Relaxed structures: Cmcm NiB(010) on Cm AlGa3N4(010) [wurtzite (11-20)]

13 cells of NiB(010) on 2 of AlGa3N4(010), with [30-2] along [101]; the film is strained by +3.3% and −2.6% in the plane and +0.0% along its normal. The learned potential PET-MAD placed the film on the substrate, for up to three pairs of terminations. DFT then relaxed up to 6 Å on each side of the interface, with the rest of the substrate held and the rest of the film rigid, and the same atoms of each slab alone.

The interface (24 Al, 78 B, 72 Ga, 96 N and 78 Ni atoms), relaxed in r2SCAN+rVV10:
348
Lattice="0.0009 10.2742 0 -10.9508 0 0 0 0 43.2" pbc="T T F"
N -10.074 0.645 7.324
N -4.598 0.645 7.324
N -8.195 3.216 7.432
N -2.72 3.216 7.432
N -10.047 5.853 7.366
N -4.572 5.853 7.366
N -8.239 8.364 7.379
N -2.763 8.364 7.379
Ga -9.868 2.449 7.588
Ga -4.393 2.449 7.588
Ga -8.413 5.029 7.573
Ga -2.938 5.029 7.573
Al -9.858 7.612 7.607
Al -4.383 7.612 7.607
Ga -8.393 10.172 7.576
Ga -2.918 10.172 7.576
Ga -5.501 0.002 8.892
Ga -0.025 0.002 8.892
N -7.305 0.691 8.932
N -1.829 0.691 8.932
Al -7.286 2.589 8.925
Al -1.81 2.589 8.925
N -5.515 3.203 8.942
N -0.04 3.203 8.942
Ga -5.489 5.155 8.893
Ga -0.014 5.155 8.893
N -7.301 5.781 8.934
N -1.826 5.781 8.934
Ga -7.281 7.72 8.903
Ga -1.806 7.72 8.903
N -10.914 8.324 8.957
N -5.439 8.324 8.957
Ga -8.213 0.014 10.55
Ga -2.738 0.014 10.55
N -10.051 0.633 10.513
N -4.576 0.633 10.513
Ga -10.031 2.582 10.55
Ga -4.556 2.582 10.55
N -8.167 3.173 10.531
N -2.692 3.173 10.531
Ga -8.22 5.136 10.543
Ga -2.744 5.136 10.543
N -10.042 5.814 10.518
N -4.567 5.814 10.518
Al -10.029 7.716 10.549
Al -4.553 7.716 10.549
N -8.237 8.336 10.525
N -2.762 8.336 10.525
N -7.292 0.689 12.106
N -1.817 0.689 12.106
Al -7.297 2.587 12.106
Al -1.822 2.587 12.106
N -5.51 3.205 12.106
N -0.035 3.205 12.106
Ga -10.941 5.158 12.106
Ga -5.465 5.158 12.106
N -7.299 5.774 12.106
N -1.823 5.774 12.106
Ga -7.298 7.718 12.106
Ga -1.823 7.718 12.106
N -10.909 8.312 12.106
N -5.434 8.312 12.106
Ga -5.475 10.273 12.106
Ga 0.001 10.273 12.106
Ga -8.204 0.021 13.687
Ga -2.728 0.021 13.687
N -10.037 0.637 13.687
N -4.562 0.637 13.687
Ga -10.037 2.581 13.687
Ga -4.561 2.581 13.687
N -8.172 3.175 13.687
N -2.697 3.175 13.687
Ga -8.213 5.136 13.687
Ga -2.737 5.136 13.687
N -10.03 5.827 13.687
N -4.554 5.827 13.687
Al -10.035 7.724 13.687
Al -4.559 7.724 13.687
N -8.247 8.342 13.687
N -2.772 8.342 13.687
N -7.292 0.689 15.268
N -1.817 0.689 15.268
Al -7.297 2.587 15.268
Al -1.822 2.587 15.268
N -5.51 3.205 15.268
N -0.035 3.205 15.268
Ga -10.941 5.158 15.268
Ga -5.465 5.158 15.268
N -7.299 5.774 15.268
N -1.823 5.774 15.268
Ga -7.298 7.718 15.268
Ga -1.823 7.718 15.268
N -10.909 8.312 15.268
N -5.434 8.312 15.268
Ga -5.475 10.273 15.268
Ga 0.001 10.273 15.268
Ga -8.204 0.021 16.849
Ga -2.728 0.021 16.849
N -10.037 0.637 16.849
N -4.562 0.637 16.849
Ga -10.037 2.581 16.849
Ga -4.561 2.581 16.849
N -8.172 3.175 16.849
N -2.697 3.175 16.849
Ga -8.213 5.136 16.849
Ga -2.737 5.136 16.849
N -10.03 5.827 16.849
N -4.554 5.827 16.849
Al -10.035 7.724 16.849
Al -4.559 7.724 16.849
N -8.247 8.342 16.849
N -2.772 8.342 16.849
N -7.292 0.689 18.429
N -1.817 0.689 18.429
Al -7.297 2.587 18.429
Al -1.822 2.587 18.429
N -5.51 3.205 18.429
N -0.035 3.205 18.429
Ga -10.941 5.158 18.429
Ga -5.465 5.158 18.429
N -7.299 5.774 18.429
N -1.823 5.774 18.429
Ga -7.298 7.718 18.429
Ga -1.823 7.718 18.429
N -10.909 8.312 18.429
N -5.434 8.312 18.429
Ga -5.475 10.273 18.429
Ga 0.001 10.273 18.429
Ga -8.198 0.018 20.006
Ga -2.725 0.016 20.02
N -10.031 0.635 20.008
N -4.551 0.644 20.007
Ga -10.034 2.575 19.998
Ga -4.553 2.584 20.013
N -8.172 3.18 19.994
N -2.696 3.174 20.012
Ga -8.213 5.138 19.997
Ga -2.74 5.135 20.012
N -10.034 5.816 20.007
N -4.552 5.824 20.009
Al -10.044 7.717 19.993
Al -4.561 7.726 20.006
N -8.255 8.344 19.999
N -2.778 8.34 20.012
Al -7.262 2.586 21.546
N -0.014 8.313 21.534
Ga -5.436 0.019 21.6
N -7.256 0.69 21.57
N -1.83 0.659 21.62
Al -1.831 2.556 21.587
N -5.474 3.206 21.612
N -0.047 3.178 21.569
Ga -0.03 5.123 21.559
Ga -5.453 5.155 21.586
N -7.274 5.8 21.554
N -1.85 5.769 21.609
Ga -7.288 7.741 21.567
Ga -1.864 7.715 21.608
N -5.434 8.336 21.577
Ga -0.01 10.265 21.575
N -9.992 0.618 23.139
Ga -10.004 2.55 23.128
N -8.196 3.214 23.054
Ga -8.247 5.138 23.073
N -10.027 5.817 23.081
Al -10.081 7.681 23.062
N -8.347 8.392 23.08
Ga -8.18 0.057 23.158
N -4.517 0.658 23.216
N -2.681 3.165 23.183
Ga -2.74 5.103 23.209
N -4.532 5.868 23.169
Al -4.61 7.75 23.191
N -2.812 8.338 23.229
Ga -2.687 0.017 23.285
Ga -4.54 2.607 23.259
N -1.539 0.778 24.64
N -7.246 0.893 24.619
Al -7.275 2.728 24.573
N -0.021 8.161 24.604
N -5.732 8.337 24.573
Al -1.619 2.617 24.654
N -10.838 3.275 24.659
N -5.586 3.415 24.661
Ga -10.827 5.184 24.708
Ga -5.596 5.324 24.655
N -7.449 5.801 24.663
Ga -1.854 7.578 24.75
Ga -7.554 7.706 24.651
Ga -10.827 10.077 24.663
Ga -5.573 10.259 24.678
N -1.761 5.638 24.761
Ni -10.542 7.274 26.442
Ni -7.692 1.309 26.52
Ni -10.025 3.114 26.479
Ni -1.891 4.712 26.532
Ni -8.2 5.381 26.457
Ni -1.007 0.692 26.597
Ni -5.468 3.858 26.615
Ni -6.169 8.02 26.574
Ni -9.086 9.46 26.666
Ni -3.152 2.363 26.78
Ni -4.131 6.24 26.753
Ni -2.376 8.642 26.846
Ni -4.835 10.241 26.898
B -7.891 3.398 26.983
B -10.254 5.201 27.015
B -8.517 7.531 27.027
B -9.639 1.09 27.106
B -1.14 2.77 27.149
B -5.279 1.907 27.236
B -6.098 5.873 27.154
B -1.929 6.703 27.225
B -0.207 9.109 27.222
B -2.84 0.324 27.29
B -3.642 4.294 27.251
B -4.357 8.282 27.286
B -6.99 9.799 27.253
B -0.581 5.932 27.93
B -10.82 1.941 28.05
B -6.643 2.667 27.977
B -9.091 4.293 28.013
B -7.373 6.679 27.989
B -9.866 8.283 28.145
B -8.303 0.31 28.195
B -2.325 3.553 28.227
B -4.917 5.07 28.241
B -3.187 7.425 28.241
B -1.484 9.83 28.236
B -4.018 1.183 28.262
B -5.716 9.057 28.272
Ni -0.213 3.969 28.632
Ni -7.015 4.656 28.646
Ni -8.684 2.318 28.666
Ni -9.458 6.313 28.656
Ni -6.199 0.781 28.785
Ni -1.897 1.549 28.799
Ni -4.464 3.127 28.804
Ni -2.769 5.489 28.782
Ni -5.325 7.07 28.799
Ni -0.989 7.844 28.761
Ni -7.796 8.614 28.771
Ni -10.366 10.264 28.781
Ni -3.593 9.437 28.851
Ni -10.76 1.974 30.229
Ni -6.585 2.737 30.232
Ni -9.084 4.31 30.195
Ni -0.627 5.881 30.22
Ni -7.403 6.644 30.234
Ni -9.898 8.248 30.248
Ni -8.263 0.364 30.256
Ni -4.037 1.155 30.285
Ni -2.308 3.534 30.266
Ni -4.903 5.084 30.273
Ni -3.16 7.456 30.279
Ni -5.713 9.048 30.285
Ni -1.497 9.839 30.277
B -6.141 0.763 30.837
B -1.911 1.551 30.843
B -8.664 2.342 30.8
B -4.45 3.123 30.845
B -0.22 3.929 30.794
B -6.992 4.689 30.794
B -2.757 5.492 30.837
B -9.496 6.275 30.792
B -5.295 7.065 30.843
B -1.064 7.853 30.827
B -7.817 8.643 30.834
B -10.344 10.245 30.836
B -3.603 9.443 30.864
B -0.657 0.75 31.825
B -7.396 1.54 31.825
B -3.184 2.33 31.825
B -9.923 3.121 31.825
B -5.711 3.911 31.825
B -1.499 4.702 31.825
B -8.238 5.492 31.825
B -4.026 6.282 31.825
B -10.765 7.073 31.825
B -6.553 7.863 31.825
B -2.341 8.653 31.825
B -9.08 9.444 31.825
B -4.868 10.234 31.825
Ni -2.759 0.356 32.387
Ni -9.498 1.147 32.387
Ni -5.286 1.937 32.387
Ni -1.074 2.727 32.387
Ni -7.813 3.518 32.387
Ni -3.601 4.308 32.387
Ni -10.34 5.098 32.387
Ni -6.128 5.889 32.387
Ni -1.916 6.679 32.387
Ni -8.655 7.469 32.387
Ni -4.443 8.259 32.387
Ni -0.231 9.05 32.387
Ni -6.97 9.84 32.387
Ni -0.652 0.751 33.874
Ni -7.391 1.542 33.874
Ni -3.179 2.332 33.874
Ni -9.918 3.123 33.874
Ni -5.706 3.913 33.874
Ni -1.494 4.703 33.874
Ni -8.233 5.494 33.874
Ni -4.021 6.284 33.874
Ni -10.76 7.074 33.874
Ni -6.548 7.864 33.874
Ni -2.336 8.655 33.874
Ni -9.075 9.445 33.874
Ni -4.863 10.235 33.874
B -2.762 0.355 34.485
B -9.501 1.146 34.485
B -5.289 1.936 34.485
B -1.077 2.726 34.485
B -7.816 3.517 34.485
B -3.604 4.307 34.485
B -10.343 5.097 34.485
B -6.131 5.888 34.485
B -1.919 6.678 34.485
B -8.658 7.468 34.485
B -4.446 8.258 34.485
B -0.234 9.049 34.485
B -6.973 9.839 34.485
B -8.236 0.354 35.499
B -4.024 1.145 35.499
B -10.763 1.935 35.499
B -6.551 2.725 35.499
B -2.34 3.516 35.499
B -9.078 4.306 35.499
B -4.867 5.096 35.499
B -0.654 5.887 35.499
B -7.393 6.677 35.499
B -3.182 7.467 35.499
B -9.92 8.258 35.499
B -5.709 9.048 35.499
B -1.496 9.838 35.499
Ni -6.13 0.75 35.917
Ni -1.918 1.54 35.917
Ni -8.656 2.33 35.917
Ni -4.444 3.12 35.917
Ni -0.233 3.911 35.917
Ni -6.971 4.701 35.917
Ni -2.76 5.491 35.917
Ni -9.498 6.282 35.917
Ni -5.287 7.072 35.917
Ni -1.075 7.862 35.917
Ni -7.814 8.653 35.917
Ni -3.602 9.443 35.917
Ni -10.341 10.233 35.917

The strained slab of Cmcm NiB(010) alone (78 B and 78 Ni atoms), relaxed in r2SCAN+rVV10:
156
Lattice="0.0009 10.2742 0 -10.9508 0 0 0 0 22.4" pbc="T T F"
Ni -0.658 0.745 6.601
Ni -7.397 1.535 6.601
Ni -3.185 2.326 6.601
Ni -9.924 3.116 6.601
Ni -5.712 3.906 6.601
Ni -1.5 4.697 6.601
Ni -8.239 5.487 6.601
Ni -4.027 6.277 6.601
Ni -10.766 7.068 6.601
Ni -6.554 7.858 6.601
Ni -2.342 8.648 6.601
Ni -9.081 9.439 6.601
Ni -4.869 10.229 6.601
B -2.764 0.35 7.002
B -9.503 1.14 7.002
B -5.291 1.931 7.002
B -1.079 2.721 7.002
B -7.818 3.511 7.002
B -3.606 4.302 7.002
B -10.345 5.092 7.002
B -6.133 5.882 7.002
B -1.921 6.673 7.002
B -8.66 7.463 7.002
B -4.448 8.253 7.002
B -0.236 9.043 7.002
B -6.975 9.834 7.002
B -8.239 0.35 8.02
B -4.028 1.14 8.02
B -10.767 1.931 8.02
B -6.555 2.721 8.02
B -2.343 3.511 8.02
B -9.082 4.301 8.02
B -4.87 5.092 8.02
B -0.658 5.882 8.02
B -7.397 6.672 8.02
B -3.185 7.463 8.02
B -9.924 8.253 8.02
B -5.712 9.043 8.02
B -1.5 9.834 8.02
Ni -6.133 0.745 8.642
Ni -1.922 1.535 8.642
Ni -8.661 2.326 8.642
Ni -4.449 3.116 8.642
Ni -0.237 3.906 8.642
Ni -6.976 4.697 8.642
Ni -2.764 5.487 8.642
Ni -9.502 6.277 8.642
Ni -5.291 7.068 8.642
Ni -1.079 7.858 8.642
Ni -7.818 8.648 8.642
Ni -3.606 9.438 8.642
Ni -10.345 10.229 8.642
Ni -8.24 0.35 10.124
Ni -4.028 1.14 10.124
Ni -10.767 1.93 10.124
Ni -6.555 2.721 10.124
Ni -2.343 3.511 10.124
Ni -9.082 4.301 10.124
Ni -4.87 5.091 10.124
Ni -0.658 5.882 10.124
Ni -7.397 6.672 10.124
Ni -3.185 7.463 10.124
Ni -9.924 8.253 10.124
Ni -5.712 9.043 10.124
Ni -1.5 9.834 10.124
B -6.133 0.745 10.697
B -1.921 1.536 10.697
B -8.659 2.326 10.697
B -4.447 3.116 10.697
B -0.236 3.907 10.697
B -6.975 4.697 10.697
B -2.763 5.487 10.697
B -9.502 6.278 10.697
B -5.29 7.068 10.697
B -1.078 7.858 10.697
B -7.817 8.649 10.697
B -3.605 9.439 10.697
B -10.344 10.229 10.697
B -0.658 0.744 11.696
B -7.397 1.534 11.696
B -3.185 2.325 11.696
B -9.924 3.115 11.696
B -5.712 3.905 11.696
B -1.5 4.696 11.696
B -8.239 5.486 11.696
B -4.027 6.276 11.696
B -10.766 7.067 11.696
B -6.554 7.857 11.696
B -2.342 8.647 11.696
B -9.081 9.438 11.696
B -4.869 10.228 11.696
Ni -2.76 0.351 12.258
Ni -9.499 1.141 12.258
Ni -5.287 1.931 12.258
Ni -1.075 2.721 12.258
Ni -7.814 3.512 12.258
Ni -3.602 4.302 12.258
Ni -10.341 5.092 12.258
Ni -6.129 5.883 12.258
Ni -1.917 6.673 12.258
Ni -8.656 7.463 12.258
Ni -4.444 8.254 12.258
Ni -0.232 9.044 12.258
Ni -6.971 9.834 12.258
Ni -0.653 0.746 13.746
Ni -7.392 1.536 13.746
Ni -3.18 2.326 13.746
Ni -9.919 3.117 13.746
Ni -5.707 3.907 13.746
Ni -1.496 4.697 13.746
Ni -8.234 5.488 13.746
Ni -4.022 6.278 13.746
Ni -10.761 7.068 13.746
Ni -6.549 7.859 13.746
Ni -2.337 8.649 13.746
Ni -9.076 9.439 13.746
Ni -4.864 10.23 13.746
B -2.763 0.349 14.356
B -9.502 1.14 14.356
B -5.29 1.93 14.356
B -1.078 2.72 14.356
B -7.817 3.511 14.356
B -3.605 4.301 14.356
B -10.344 5.091 14.356
B -6.132 5.882 14.356
B -1.92 6.672 14.356
B -8.659 7.462 14.356
B -4.447 8.253 14.356
B -0.235 9.043 14.356
B -6.974 9.833 14.356
B -8.238 0.348 15.37
B -4.026 1.139 15.37
B -10.764 1.929 15.37
B -6.553 2.72 15.37
B -2.341 3.51 15.37
B -9.08 4.3 15.37
B -4.868 5.09 15.37
B -0.656 5.881 15.37
B -7.395 6.671 15.37
B -3.183 7.462 15.37
B -9.922 8.252 15.37
B -5.71 9.042 15.37
B -1.498 9.832 15.37
Ni -6.131 0.744 15.789
Ni -1.919 1.534 15.789
Ni -8.658 2.324 15.789
Ni -4.446 3.115 15.789
Ni -0.234 3.905 15.789
Ni -6.973 4.695 15.789
Ni -2.761 5.486 15.789
Ni -9.5 6.276 15.789
Ni -5.288 7.066 15.789
Ni -1.076 7.857 15.789
Ni -7.815 8.647 15.789
Ni -3.603 9.437 15.789
Ni -10.342 10.228 15.789
